Relaxed point defects in CdGeIn2N4 (Pmn21)

Each is one defect in a periodic cell, named by the atoms that it adds and removes. Nearby atoms may have rearranged, and its site needn't be the most stable one. Unless it was free, the lattice is the bulk crystal's, which may come from another functional.

N in place of one In atom (Cd8Ge8In15N33, charge -1, atomic moments summing to 0.7 μB), loosely relaxed in r2SCAN:
64
Lattice="6.992 5.8776 -5.5826 6.992 -5.8776 -5.5826 -6.992 5.8776 -5.5826" pbc="T T T"
N 6.996 5.132 -14.497
In 8.737 3.974 -13.95
In 5.256 3.963 -13.943
Cd 3.5 6.811 -13.941
N 6.979 1.178 -12.087
N 1.889 4.043 -11.878
N 4.994 3.941 -11.81
N 8.962 3.954 -11.802
N 1.968 9.814 -11.805
N 10.52 0.774 -11.698
N 3.472 6.626 -11.687
N 1.175 1.749 -11.531
In 5.128 1.877 -11.203
In 8.741 1.902 -11.175
Ge 3.427 4.797 -11.203
In 1.745 7.762 -11.166
Cd 6.965 4.822 -11.137
Cd 0.039 10.712 -11.132
N 3.512 -1.203 -9.31
N 10.509 -1.124 -9.292
N 3.488 4.747 -9.32
N 5.477 1.936 -9.05
N -1.501 1.918 -8.981
N 8.538 1.905 -9.025
N -1.544 7.809 -9.031
N 1.528 7.801 -9.015
N 6.99 -0.745 -8.932
N -0.023 5.154 -8.926
N 7.009 5.117 -8.819
Cd 3.501 0.93 -8.551
In 5.277 -1.897 -8.369
In 8.739 -1.938 -8.396
Ge 6.989 1.047 -8.384
N 1.587 1.91 -8.37
In 8.758 3.939 -8.363
In 1.713 3.98 -8.441
In 5.225 3.957 -8.388
Cd 3.47 6.803 -8.387
Ge -0.016 6.943 -8.369
Ge -0.005 1.023 -8.258
In -1.722 3.982 -8.341
N 7.156 -4.514 -6.537
N 6.969 1.178 -6.519
N -0.123 0.985 -6.379
N 5.04 -1.933 -6.221
N 3.543 0.72 -6.164
N -1.935 3.878 -6.208
N 5.048 3.999 -6.229
N 1.966 4.06 -6.244
N -3.43 6.522 -6.198
In 1.765 1.92 -5.888
Ge 3.507 -1.041 -5.578
Cd 7.008 -0.941 -5.619
In 5.206 1.91 -5.592
Ge -3.461 4.813 -5.606
Ge 3.498 4.852 -5.571
Cd -0.01 4.954 -5.616
In 5.175 -3.924 -5.497
In -1.811 1.871 -5.531
N 3.509 -1.17 -3.714
N 1.561 1.936 -3.628
N -1.536 1.907 -3.366
Ge 0.072 1.068 -3
Cd 3.444 0.954 -2.789

Cd in place of one N atom (Cd9Ge8In16N31, charge +1), loosely relaxed in r2SCAN:
64
Lattice="6.992 5.8776 -5.5826 6.992 -5.8776 -5.5826 -6.992 5.8776 -5.5826" pbc="T T T"
N 6.954 5.084 -14.656
In 8.695 3.937 -14.084
In 5.235 3.965 -14.023
N 6.974 1.202 -12.109
N 4.947 3.868 -11.872
N 8.85 4.077 -11.869
N 10.472 0.816 -11.75
N 1.997 9.773 -11.79
N 3.48 0.659 -11.747
N 1.926 4.053 -11.749
N 3.6 6.637 -11.724
In 1.79 1.941 -11.316
In 5.149 1.8 -11.193
In 8.752 1.927 -11.213
Ge 3.504 4.848 -11.159
In 1.808 7.735 -11.19
Cd 6.764 4.241 -10.736
N 3.491 -1.125 -9.303
N 10.439 -1.127 -9.308
N 3.497 4.767 -9.299
N 1.536 1.952 -9.176
N -1.591 1.958 -9.133
N 8.507 1.956 -9.067
N -1.535 7.791 -9.057
N 6.963 -0.687 -8.963
N 5.444 1.975 -9.048
N 1.533 7.763 -9.049
N -0.025 5.138 -8.908
Ge -0.04 1.06 -8.685
N 6.989 5.103 -8.734
In 5.258 -1.87 -8.41
Cd 3.459 0.976 -8.44
Cd 10.488 0.977 -8.414
Ge 6.972 1.096 -8.404
In -1.746 3.971 -8.396
In 1.715 3.968 -8.446
Cd -3.437 6.795 -8.389
Cd 3.511 6.85 -8.435
Ge -0.009 6.932 -8.391
In 8.682 -1.748 -8.272
In 5.161 3.978 -8.269
In 8.777 3.961 -8.321
N 6.959 -4.723 -6.475
Cd 0.738 0.344 -6.466
N 6.995 1.17 -6.535
N 4.967 -1.824 -6.276
N 1.96 4.073 -6.285
N -1.923 3.897 -6.242
N 4.981 3.972 -6.169
N 3.379 0.83 -6.124
In 5.194 -3.881 -5.684
Cd 7.01 4.905 -5.73
Ge 3.45 -0.994 -5.59
Cd 6.929 -0.906 -5.583
In -1.607 1.86 -5.56
In 5.237 1.917 -5.608
Ge -3.473 4.762 -5.584
Ge 3.486 4.925 -5.584
Cd -0.016 4.981 -5.641
In 1.971 2.283 -5.201
N 3.479 -1.133 -3.74
N -1.514 1.945 -3.409
N 1.589 2.006 -3.155
Ge 0 1.07 -2.746

Cd in place of one N atom (Cd9Ge8In16N31, charge +3), loosely relaxed in r2SCAN:
64
Lattice="6.992 5.8776 -5.5826 6.992 -5.8776 -5.5826 -6.992 5.8776 -5.5826" pbc="T T T"
N 7.009 5.138 -14.467
In 8.724 3.908 -13.895
In 5.227 3.951 -13.946
N 6.985 1.157 -12.073
In 1.764 2.093 -12.061
N 1.925 4.15 -11.956
N 4.999 3.969 -11.822
N 8.936 3.961 -11.769
N 1.928 9.852 -11.775
N 10.471 0.759 -11.725
N 3.494 6.657 -11.707
N 3.406 0.801 -11.588
In 5.222 1.928 -11.183
In 8.749 1.904 -11.151
Ge 3.484 4.866 -11.194
Cd 6.968 4.895 -11.175
In 1.747 7.785 -11.175
Cd 2.065 1.091 -9.533
N 10.525 -1.118 -9.345
N 3.454 4.71 -9.33
N 3.42 -1.012 -9.25
N 5.537 1.987 -9.061
N 6.89 -0.687 -8.965
N -1.552 1.942 -9.007
N 8.568 1.928 -9.005
N -1.505 7.786 -8.963
N 1.521 7.789 -9.031
N 0.006 5.092 -8.896
N 6.973 5.129 -8.94
In 8.682 -1.704 -8.555
In 5.234 -1.937 -8.374
Cd 10.476 0.949 -8.379
Ge 7.04 1.091 -8.38
In 1.736 3.913 -8.395
In 5.235 4 -8.394
Cd 3.438 6.783 -8.396
In -1.744 3.982 -8.336
In 8.689 3.97 -8.345
Ge 0.031 6.901 -8.343
Ge -0.212 0.982 -8.221
Cd 4.13 0.797 -7.96
N 6.911 -4.761 -6.539
N 6.966 1.159 -6.513
N -0.028 1.166 -6.413
N 5.032 3.976 -6.253
N 5.006 -1.904 -6.22
N 1.954 3.938 -6.235
N -1.993 4.005 -6.193
N 3.508 0.76 -5.91
In 5.194 -3.956 -5.588
Cd 6.949 -0.914 -5.586
In -1.825 1.958 -5.564
Ge -3.534 4.831 -5.574
Ge 3.505 4.845 -5.625
Cd 6.967 4.947 -5.603
Cd -0.011 4.954 -5.65
Ge 3.474 -1.084 -5.516
In 1.759 1.929 -5.513
In 5.295 1.994 -5.496
N 3.476 -1.189 -3.659
N -1.617 1.928 -3.444
N 1.5 1.97 -3.301
Cd 3.565 0.895 -2.928
Ge -0.11 1.024 -2.836

Cd in place of one N atom (Cd9Ge8In16N31, charge +5), loosely relaxed in r2SCAN:
64
Lattice="6.992 5.8776 -5.5826 6.992 -5.8776 -5.5826 -6.992 5.8776 -5.5826" pbc="T T T"
N 7.072 5.166 -14.474
In 5.196 3.916 -13.96
In 8.76 3.821 -13.83
N 6.978 1.183 -12.088
In 1.861 2.185 -12.076
N 1.944 4.222 -11.973
N 5.024 4 -11.834
N 1.945 9.861 -11.78
N 10.493 0.762 -11.736
N 8.942 3.943 -11.733
N 3.537 6.705 -11.681
N 3.425 0.783 -11.556
In 5.236 1.956 -11.163
Ge 3.506 4.906 -11.211
In 1.749 7.791 -11.173
In 8.756 1.882 -11.136
Cd 6.997 4.87 -11.115
Cd 1.727 0.495 -9.92
N 3.423 -1.093 -9.268
N 10.544 -1.056 -9.325
N 3.46 4.693 -9.347
N 5.506 1.994 -9.05
N 6.88 -0.663 -8.953
N -1.5 1.948 -9.018
N 8.548 1.929 -9.003
N -1.525 7.801 -9.013
N 1.534 7.757 -9.032
N -0.032 5.138 -8.916
N 6.984 5.142 -8.883
In 8.681 -1.656 -8.575
Cd 10.449 0.992 -8.351
Ge 7.009 1.109 -8.365
In -1.735 3.986 -8.358
In 5.233 3.996 -8.405
In 8.714 3.966 -8.36
Cd 3.5 6.83 -8.4
Ge -0.002 6.942 -8.357
In 5.258 -1.9 -8.318
In 1.755 4.284 -8.252
Cd 3.919 0.848 -8.154
Ge -0.388 0.884 -8.095
N 6.977 1.18 -6.508
N 7.022 -4.772 -6.443
N -0.007 1.156 -6.364
N 4.964 3.922 -6.272
N 5.025 -1.913 -6.184
N -1.945 3.971 -6.221
N 1.936 3.972 -6.166
N 3.476 0.742 -6.03
Cd 6.877 4.798 -5.751
In 5.227 -3.967 -5.605
Cd 6.96 -0.894 -5.599
In 5.246 1.92 -5.559
Ge -3.469 4.77 -5.602
Ge 3.516 4.867 -5.598
Cd -0.05 5.004 -5.608
Ge 3.485 -1.077 -5.53
In 1.794 1.935 -5.488
In -1.787 1.973 -5.476
N 3.49 -1.16 -3.668
N -1.552 1.948 -3.362
N 1.536 1.997 -3.277
Cd 3.58 0.888 -2.894
Ge -0.046 1.033 -2.776

Cd in place of one N atom (Cd9Ge8In16N31, charge -1), loosely relaxed in r2SCAN:
64
Lattice="6.992 5.8776 -5.5826 6.992 -5.8776 -5.5826 -6.992 5.8776 -5.5826" pbc="T T T"
N 6.788 4.918 -14.484
In 8.662 4.025 -13.975
In 5.115 3.832 -13.882
N 6.972 1.192 -12.085
N 1.942 4.055 -11.955
N 4.959 3.935 -11.756
N 8.955 3.96 -11.834
N 3.429 6.665 -11.75
N 1.928 9.854 -11.779
N 10.5 0.785 -11.682
In 1.827 1.952 -11.522
In 5.168 1.887 -11.167
In 8.749 1.922 -11.177
Ge 3.449 4.885 -11.187
Cd 6.96 4.853 -11.16
In 1.737 7.809 -11.14
N 3.482 -1.108 -9.306
N 10.48 -1.137 -9.284
N 3.562 4.992 -9.33
N 5.61 1.997 -9.07
Cd 1.976 1.713 -8.951
N -1.587 1.881 -9.002
N 8.586 1.928 -9.028
N -1.571 7.726 -9.025
N 1.502 7.834 -9.004
N 6.925 -0.698 -8.916
N 0.022 5.147 -8.905
N 6.995 5.096 -8.916
In 8.668 -1.889 -8.521
In 5.274 -1.975 -8.382
Cd 10.478 0.927 -8.395
Ge 7.082 1.085 -8.367
In -1.691 3.934 -8.359
In 5.202 4.005 -8.414
Ge -0.019 6.944 -8.362
Ge -0.164 0.83 -8.323
In 8.721 3.964 -8.345
In 1.873 4.242 -8.259
Cd 3.484 6.975 -8.343
Cd 4.157 0.692 -8.12
N 6.968 -4.736 -6.596
N 6.973 1.173 -6.503
N -0.126 1.033 -6.433
N 4.99 3.992 -6.264
N -3.431 6.565 -6.314
N 5.036 -1.913 -6.236
N -1.985 3.938 -6.219
N 1.896 4.072 -6.094
N 3.508 0.735 -6.015
In 1.697 1.929 -5.734
In 5.269 -3.963 -5.569
Ge 3.49 -1.095 -5.555
Cd 7.006 -0.936 -5.603
In -1.837 1.892 -5.584
In 5.24 1.989 -5.553
Ge -3.51 4.843 -5.617
Cd -0.089 4.989 -5.599
Cd 6.956 4.983 -5.588
Ge 3.497 4.873 -5.546
N 3.511 -1.249 -3.707
N -1.549 1.925 -3.467
N 1.5 1.913 -3.531
Cd 3.451 0.877 -2.976
Ge -0.023 1.024 -2.871

Cd in place of one N atom (Cd9Ge8In16N31, charge -3), loosely relaxed in r2SCAN:
64
Lattice="6.992 5.8776 -5.5826 6.992 -5.8776 -5.5826 -6.992 5.8776 -5.5826" pbc="T T T"
N 6.787 4.964 -14.478
In 8.71 4.152 -13.983
In 5.112 3.902 -13.859
N 6.956 1.228 -12.068
N 1.972 4.03 -11.977
N 8.979 3.971 -11.832
N 1.94 9.848 -11.809
N 10.508 0.792 -11.703
N 4.959 3.938 -11.726
N 3.425 6.675 -11.705
In 1.878 1.922 -11.442
In 8.758 1.931 -11.19
Cd 0.055 4.925 -11.188
Ge 3.444 4.885 -11.156
In 5.139 1.877 -11.121
Cd 6.974 4.839 -11.143
In 1.737 7.836 -11.092
N 3.584 -1.374 -9.387
N 10.481 -1.107 -9.289
N 3.526 4.997 -9.299
N -1.688 1.851 -9
N 8.574 1.911 -9.045
N 5.622 1.975 -9.04
N -0.084 5.307 -8.954
N -1.614 7.832 -9.024
N 1.474 7.918 -8.965
N 6.963 -0.716 -8.914
Cd 1.887 1.832 -8.896
N 6.976 5.061 -8.893
In 8.695 -1.932 -8.544
Ge 7.076 1.073 -8.358
In -1.646 3.918 -8.406
In 8.715 3.936 -8.36
In 5.152 3.968 -8.404
Cd 3.466 7.003 -8.363
Ge -0.071 7.051 -8.353
In 5.331 -1.994 -8.348
Ge -0.196 0.893 -8.327
Cd 10.423 0.928 -8.349
In 1.701 4.271 -8.317
Cd 3.996 0.642 -8.24
N 7.017 -4.737 -6.586
N 7.008 1.17 -6.491
N -0.148 0.995 -6.416
N -3.404 6.522 -6.359
N -1.935 3.914 -6.279
N 5.066 -1.947 -6.212
N 5.002 4.001 -6.25
N 1.898 4.094 -6.094
N 3.571 0.713 -5.958
In 1.734 1.909 -5.822
In 5.292 -3.994 -5.561
In -1.821 1.905 -5.555
In 5.249 1.975 -5.576
Ge -3.465 4.793 -5.649
Ge 3.494 4.881 -5.556
Cd -0.085 5.001 -5.604
Cd 6.975 4.979 -5.577
Ge 3.523 -1.102 -5.539
N 3.512 -1.29 -3.698
N 1.512 1.879 -3.573
N -1.516 1.894 -3.438
Cd 3.473 0.857 -3.016
Ge 0.007 0.995 -2.865

Cd in place of one N atom (Cd9Ge8In16N31, charge +2, atomic moments summing to 0.7 μB), loosely relaxed in r2SCAN:
64
Lattice="6.992 5.8776 -5.5826 6.992 -5.8776 -5.5826 -6.992 5.8776 -5.5826" pbc="T T T"
N 6.969 5.121 -14.552
In 8.725 3.912 -14.075
In 5.225 3.963 -14.004
N 6.973 1.192 -12.109
N 4.946 3.867 -11.861
N 8.851 4.078 -11.863
N 10.461 0.815 -11.753
N 1.981 9.782 -11.776
N 3.483 0.666 -11.735
N 1.922 4.039 -11.749
N 3.59 6.624 -11.726
In 1.8 1.94 -11.314
In 5.163 1.806 -11.182
In 8.738 1.93 -11.205
Ge 3.5 4.838 -11.154
In 1.806 7.731 -11.192
Cd 6.756 4.299 -10.75
N 3.495 -1.123 -9.3
N 10.443 -1.133 -9.305
N 3.501 4.755 -9.294
N -1.627 1.978 -9.138
N 1.534 1.957 -9.149
N 8.505 1.956 -9.06
N -1.534 7.799 -9.055
N 1.532 7.758 -9.051
N 6.968 -0.694 -8.961
N 5.443 1.971 -9.037
N -0.027 5.138 -8.91
Ge -0.068 1.106 -8.791
N 6.99 5.104 -8.74
In 5.265 -1.877 -8.422
Cd 3.482 0.967 -8.443
Cd 10.461 0.966 -8.411
Ge 6.973 1.089 -8.401
In -1.756 3.997 -8.39
In 1.715 3.989 -8.433
Cd -3.435 6.802 -8.379
Cd 3.514 6.842 -8.443
Ge -0.011 6.932 -8.389
In 8.683 -1.759 -8.276
In 5.172 3.973 -8.264
In 8.77 3.96 -8.317
Cd 0.794 0.326 -6.571
N 6.959 -4.723 -6.464
N 6.995 1.163 -6.532
N 4.969 -1.824 -6.282
N 1.965 4.065 -6.277
N -1.931 3.894 -6.241
N 4.997 3.982 -6.156
N 3.379 0.821 -6.131
In 5.173 -3.875 -5.708
Cd 7.01 4.903 -5.697
Ge 3.453 -1.001 -5.585
Cd 6.93 -0.908 -5.584
In -1.62 1.847 -5.586
In 5.245 1.916 -5.605
Ge -3.477 4.765 -5.581
Ge 3.489 4.927 -5.58
Cd -0.018 4.976 -5.638
In 1.998 2.27 -5.214
N 3.472 -1.126 -3.735
N -1.507 1.936 -3.432
N 1.579 1.996 -3.184
Ge -0.002 1.063 -2.743

Cd in place of one N atom (Cd9Ge8In16N31, charge -2, atomic moments summing to 0.6 μB), relaxed in r2SCAN:
64
Lattice="6.992 5.8776 -5.5826 6.992 -5.8776 -5.5826 -6.992 5.8776 -5.5826" pbc="T T T"
N 6.799 4.947 -14.483
In 8.686 4.075 -13.978
In 5.121 3.873 -13.875
N 6.962 1.21 -12.077
N 1.958 4.041 -11.966
N 8.969 3.964 -11.833
N 1.935 9.848 -11.794
N 10.504 0.787 -11.695
N 4.96 3.936 -11.745
N 3.428 6.67 -11.727
In 1.851 1.938 -11.461
In 8.753 1.924 -11.183
Cd 0.036 4.933 -11.19
Ge 3.448 4.885 -11.175
In 5.151 1.884 -11.143
Cd 6.967 4.845 -11.149
In 1.736 7.819 -11.118
N 3.541 -1.256 -9.343
N 10.483 -1.122 -9.287
N 3.545 4.994 -9.316
N 5.622 1.985 -9.057
N -1.643 1.865 -9.001
N 8.581 1.917 -9.036
N -1.595 7.783 -9.028
N 1.488 7.865 -8.985
N 6.947 -0.71 -8.913
Cd 1.918 1.824 -8.911
N 6.983 5.076 -8.902
N -0.041 5.228 -8.931
In 8.685 -1.913 -8.532
In 5.309 -1.988 -8.358
Cd 10.447 0.926 -8.37
Ge 7.079 1.077 -8.362
In -1.677 3.925 -8.382
In 8.716 3.947 -8.352
In 5.174 3.981 -8.408
Ge -0.053 6.998 -8.358
Cd 3.483 6.99 -8.354
Ge -0.175 0.871 -8.33
In 1.785 4.284 -8.284
Cd 4.063 0.666 -8.199
N 6.997 -4.734 -6.59
N 6.99 1.17 -6.497
N -0.137 1.01 -6.426
N -1.959 3.924 -6.25
N 4.997 3.995 -6.255
N -3.421 6.542 -6.33
N 5.053 -1.934 -6.219
N 1.894 4.089 -6.096
N 3.543 0.719 -5.993
In 1.718 1.919 -5.786
In 5.281 -3.982 -5.565
In -1.826 1.896 -5.57
In 5.24 1.977 -5.571
Ge -3.487 4.813 -5.63
Ge 3.496 4.877 -5.551
Cd -0.091 4.995 -5.598
Cd 6.968 4.98 -5.586
Ge 3.508 -1.099 -5.546
N 3.508 -1.265 -3.701
N 1.507 1.896 -3.558
N -1.528 1.909 -3.454
Cd 3.459 0.87 -2.989
Ge -0.005 1.008 -2.868

Cd in place of one Ge atom (Cd9Ge7In16N32, charge -2), relaxed in r2SCAN:
64
Lattice="6.992 5.8776 -5.5826 6.992 -5.8776 -5.5826 -6.992 5.8776 -5.5826" pbc="T T T"
N 6.991 4.806 -14.624
In 5.257 3.901 -13.97
In 8.726 3.903 -13.97
N 6.991 1.158 -12.095
N 5.01 3.933 -11.815
N 8.974 3.933 -11.815
N 1.962 4.014 -11.834
N 1.988 9.815 -11.843
N 3.5 0.731 -11.725
N 10.483 0.731 -11.726
N 3.499 6.642 -11.706
In 1.786 1.946 -11.183
In 5.215 1.892 -11.169
In 8.768 1.893 -11.169
Cd 0 4.938 -11.163
Ge 3.504 4.85 -11.169
Cd 6.992 4.897 -11.166
In 1.764 7.787 -11.168
N 3.493 -1.172 -9.307
N 10.491 -1.171 -9.306
N 3.539 4.799 -9.31
N -1.808 2.049 -9.113
N 1.799 2.044 -9.108
N 5.473 1.916 -9.031
N 8.509 1.917 -9.032
N -1.553 7.714 -9.03
N 1.551 7.715 -9.03
N 6.991 -0.729 -8.934
N 0 5.104 -8.894
N 6.991 5.125 -8.859
In 5.263 -1.88 -8.381
In 8.72 -1.881 -8.382
Cd 3.51 0.927 -8.392
Cd 10.47 0.927 -8.39
Cd -0.009 1.018 -8.4
Ge 6.991 1.058 -8.38
In -1.779 3.987 -8.39
In 1.778 3.984 -8.39
In 5.248 3.958 -8.394
In 8.735 3.958 -8.396
Cd 3.515 6.832 -8.389
Ge -0.001 6.899 -8.381
N 6.993 -4.715 -6.49
N 6.992 1.149 -6.511
N 5.004 3.938 -6.258
N 5.03 -1.862 -6.25
N -0.002 1.099 -6.216
N -1.956 3.974 -6.224
N 1.956 3.974 -6.223
N 3.492 0.766 -6.125
In 5.206 -3.931 -5.606
Ge 3.487 -1.026 -5.586
In 1.76 1.924 -5.551
In 5.227 1.909 -5.587
Ge -3.497 4.824 -5.589
Ge 3.497 4.824 -5.588
Cd -0.001 4.932 -5.63
Cd 6.992 4.927 -5.641
In -1.762 1.925 -5.547
N 3.452 -1.075 -3.727
N -1.542 1.948 -3.378
N 1.538 1.948 -3.381
Cd 3.473 0.957 -2.806
Ge -0.001 1.061 -2.777

Cd in place of one Ge atom (Cd9Ge7In16N32, charge -1, atomic moments summing to 0.8 μB), relaxed in r2SCAN:
64
Lattice="6.992 5.8776 -5.5826 6.992 -5.8776 -5.5826 -6.992 5.8776 -5.5826" pbc="T T T"
N 6.992 4.832 -14.64
In 5.237 3.913 -13.965
In 8.746 3.912 -13.965
N 6.991 1.154 -12.093
N 5.017 3.946 -11.814
N 8.967 3.946 -11.815
N 1.96 4 -11.827
N 1.986 9.821 -11.839
N 3.511 0.732 -11.731
N 10.472 0.731 -11.731
N 3.494 6.638 -11.698
In 1.794 1.933 -11.202
In 5.221 1.898 -11.17
In 8.762 1.899 -11.17
Ge 3.499 4.845 -11.169
Cd 6.992 4.911 -11.17
In 1.76 7.791 -11.174
N 3.498 -1.166 -9.307
N 10.485 -1.166 -9.306
N 3.52 4.78 -9.305
N -1.815 2.019 -9.107
N 1.811 2.016 -9.106
N 5.476 1.924 -9.032
N 8.506 1.924 -9.032
N -1.542 7.737 -9.03
N 1.54 7.736 -9.03
N 6.991 -0.73 -8.929
N -0.002 5.101 -8.899
N 6.991 5.132 -8.873
In 5.266 -1.886 -8.378
In 8.716 -1.886 -8.379
Cd 3.545 0.921 -8.383
Cd 10.437 0.921 -8.382
Cd -0.004 1.042 -8.402
Ge 6.991 1.06 -8.38
In -1.774 3.979 -8.376
In 1.769 3.978 -8.375
In 5.251 3.964 -8.394
In 8.731 3.964 -8.395
Cd 3.503 6.827 -8.394
Ge -0.001 6.9 -8.374
N 6.991 -4.721 -6.487
N 6.991 1.148 -6.511
N 5.005 3.943 -6.255
N 5.03 -1.877 -6.244
N -0.001 1.128 -6.241
N -1.954 3.967 -6.22
N 1.953 3.967 -6.22
N 3.497 0.762 -6.116
Cd 6.991 4.925 -5.671
In 5.196 -3.944 -5.62
Ge 3.492 -1.031 -5.586
Cd 6.991 -0.939 -5.589
In 5.23 1.913 -5.591
Ge -3.494 4.826 -5.591
Ge 3.493 4.826 -5.59
Cd -0.001 4.935 -5.62
In -1.772 1.923 -5.538
In 1.771 1.923 -5.538
N 3.468 -1.095 -3.723
N -1.547 1.939 -3.375
N 1.543 1.94 -3.376
Cd 3.485 0.952 -2.811
Ge -0.001 1.062 -2.776

Cd in place of one In atom (Cd9Ge8In15N32, charge -1), relaxed in r2SCAN:
64
Lattice="6.992 5.8776 -5.5826 6.992 -5.8776 -5.5826 -6.992 5.8776 -5.5826" pbc="T T T"
N 6.986 5.13 -14.491
In 5.253 3.969 -13.961
In 8.725 3.974 -13.974
N 6.996 1.164 -12.089
N 1.949 4.043 -11.83
N 5.02 3.963 -11.812
N 8.958 3.963 -11.822
N 1.975 9.828 -11.813
N 3.565 0.701 -11.741
N 10.478 0.754 -11.697
N 3.503 6.647 -11.707
Cd 1.773 1.908 -11.15
In 5.21 1.908 -11.176
In 8.755 1.92 -11.169
Ge 3.481 4.844 -11.176
Cd 6.985 4.918 -11.189
In 1.762 7.786 -11.174
N 3.504 -1.16 -9.306
N 10.482 -1.147 -9.298
N 3.494 4.749 -9.301
N -1.535 1.912 -9.017
N 5.456 1.922 -9.022
N 8.522 1.919 -9.019
N -1.542 7.798 -9.023
N 1.527 7.798 -9.024
N 6.988 -0.744 -8.922
N 1.54 1.917 -8.914
N -0.007 5.139 -8.91
N 6.987 5.119 -8.928
In 5.263 -1.913 -8.378
In 8.72 -1.922 -8.364
Cd 3.487 0.938 -8.416
Cd 10.486 0.939 -8.395
Ge 6.986 1.05 -8.375
Ge 0.005 1.051 -8.353
In -1.734 3.964 -8.383
In 1.73 3.964 -8.391
In 5.251 3.971 -8.38
In 8.72 3.97 -8.374
Cd 3.49 6.824 -8.388
Ge -0.007 6.934 -8.373
N 6.934 -4.761 -6.534
N -0.014 1.119 -6.481
N 6.983 1.159 -6.508
N 5.026 -1.912 -6.227
N -1.939 3.937 -6.235
N 1.959 3.972 -6.231
N 5.027 3.966 -6.227
N 3.495 0.75 -6.122
In 5.238 -3.968 -5.59
Ge 3.495 -1.044 -5.583
Cd 6.996 -0.943 -5.605
In -1.761 1.906 -5.581
In 1.754 1.916 -5.607
In 5.221 1.918 -5.589
Ge -3.471 4.823 -5.597
Ge 3.492 4.834 -5.582
Cd 0 4.948 -5.612
Cd 7.013 4.965 -5.607
N 3.492 -1.152 -3.717
N 1.513 1.916 -3.46
N -1.55 1.919 -3.442
Cd 3.47 0.946 -2.803
Ge -0.017 1.042 -2.792

Ge in place of one N atom (Cd8Ge9In16N31, charge +1, atomic moments summing to 1.3 μB), loosely relaxed in r2SCAN:
64
Lattice="6.992 5.8776 -5.5826 6.992 -5.8776 -5.5826 -6.992 5.8776 -5.5826" pbc="T T T"
N 6.895 5.072 -14.468
In 8.692 4 -13.973
In 5.169 3.942 -13.925
N 6.98 1.179 -12.095
N 1.936 4.04 -11.931
N 4.97 3.952 -11.789
N 8.94 3.972 -11.835
N 1.926 9.859 -11.799
N 10.479 0.773 -11.708
N 3.441 6.654 -11.713
In 1.859 1.935 -11.598
In 5.196 1.902 -11.18
In 8.745 1.931 -11.179
Ge 3.449 4.864 -11.192
Cd 6.96 4.859 -11.158
In 1.721 7.812 -11.165
N 3.494 -1.176 -9.326
N 10.473 -1.11 -9.303
N 3.488 4.841 -9.316
Ge 1.763 1.878 -9.074
N 5.514 1.97 -9.053
N -1.609 1.907 -8.996
N 8.527 1.936 -9.034
N -1.563 7.827 -9.043
N 1.502 7.824 -9.021
N 6.931 -0.711 -8.931
N 6.971 5.114 -8.916
N -0.071 5.199 -8.936
In 8.677 -1.86 -8.497
In 5.266 -1.949 -8.37
Cd 10.426 0.953 -8.383
Ge 7.014 1.078 -8.38
In -1.749 3.965 -8.37
In 5.217 3.994 -8.396
In 8.699 3.972 -8.361
Cd 3.475 6.918 -8.374
Ge -0.045 6.992 -8.374
In 1.731 4.331 -8.262
Cd 3.869 0.752 -8.247
Ge -0.198 0.946 -8.236
N 6.965 -4.736 -6.553
N 6.965 1.16 -6.516
N -0.105 1.073 -6.387
N 5 3.989 -6.254
N -3.419 6.57 -6.293
N 5.019 -1.916 -6.227
N -1.981 3.94 -6.232
N 1.914 4.015 -6.157
N 3.488 0.753 -6.047
In 5.236 -3.964 -5.575
Ge 3.476 -1.073 -5.572
Cd 6.982 -0.935 -5.623
In -1.845 1.918 -5.554
In 1.707 1.914 -5.632
In 5.232 1.966 -5.59
Ge -3.51 4.832 -5.621
Ge 3.496 4.865 -5.572
Cd -0.086 4.983 -5.601
Cd 6.964 4.97 -5.587
N 3.475 -1.202 -3.721
N 1.504 1.927 -3.453
N -1.564 1.916 -3.435
Cd 3.499 0.908 -2.969
Ge -0.036 1.03 -2.835

Ge in place of one N atom (Cd8Ge9In16N31, charge +3), loosely relaxed in r2SCAN:
64
Lattice="6.992 5.8776 -5.5826 6.992 -5.8776 -5.5826 -6.992 5.8776 -5.5826" pbc="T T T"
N 7.003 5.056 -14.502
In 5.256 3.961 -13.94
In 8.765 4.004 -13.919
N 7.021 1.2 -11.952
N 1.979 3.924 -11.863
N 5.016 3.961 -11.808
N 8.934 3.99 -11.762
N 1.994 9.858 -11.825
N 3.504 0.77 -11.666
N 10.474 0.754 -11.695
N 3.478 6.618 -11.71
Ge 3.466 4.826 -11.179
Cd 6.97 4.944 -11.182
In 1.781 7.816 -11.178
In 1.749 1.918 -11.131
In 5.206 1.942 -11.111
In 8.824 1.949 -11.105
Ge -1.449 5.74 -9.701
N 10.52 -1.209 -9.325
N 3.477 -1.075 -9.277
N 3.424 4.715 -9.31
N -1.554 1.775 -9.071
N 1.491 1.921 -8.995
N 5.463 1.96 -8.985
N 8.583 1.968 -8.989
N -1.483 7.66 -9.021
N 1.6 7.83 -9.005
N 7.008 -0.713 -8.853
N 7.021 5.141 -8.926
In 5.238 -1.923 -8.487
In 8.744 -1.935 -8.447
Cd 10.451 0.848 -8.388
Ge -0.007 0.973 -8.376
Cd 3.496 0.998 -8.397
Ge 7.022 1.117 -8.391
In 1.667 3.973 -8.354
In 5.25 4.026 -8.421
In 8.75 4.012 -8.372
Cd 3.513 6.787 -8.364
Ge 0.162 7.058 -8.18
In -1.799 3.591 -8.114
N 7.019 -4.733 -6.504
N -0.032 1.142 -6.524
N 7.022 1.213 -6.526
N 4.975 -1.988 -6.345
N 5.041 4.049 -6.275
N 1.952 3.966 -6.223
Cd 7.017 -1.009 -6.084
N 3.508 0.77 -6.102
N -1.945 3.932 -6.067
In 5.227 2.033 -5.769
Ge 3.506 -1.055 -5.677
In 5.234 -3.99 -5.642
In 1.736 1.901 -5.631
Ge 3.493 4.847 -5.603
Cd 7.023 4.947 -5.612
In -1.772 1.809 -5.508
Ge -3.51 4.859 -5.548
Cd 0.029 4.947 -5.544
N 3.71 -1.082 -3.713
N 1.495 1.923 -3.492
N -1.545 1.885 -3.403
Ge 0 1.049 -2.78
Cd 3.315 1.032 -2.679
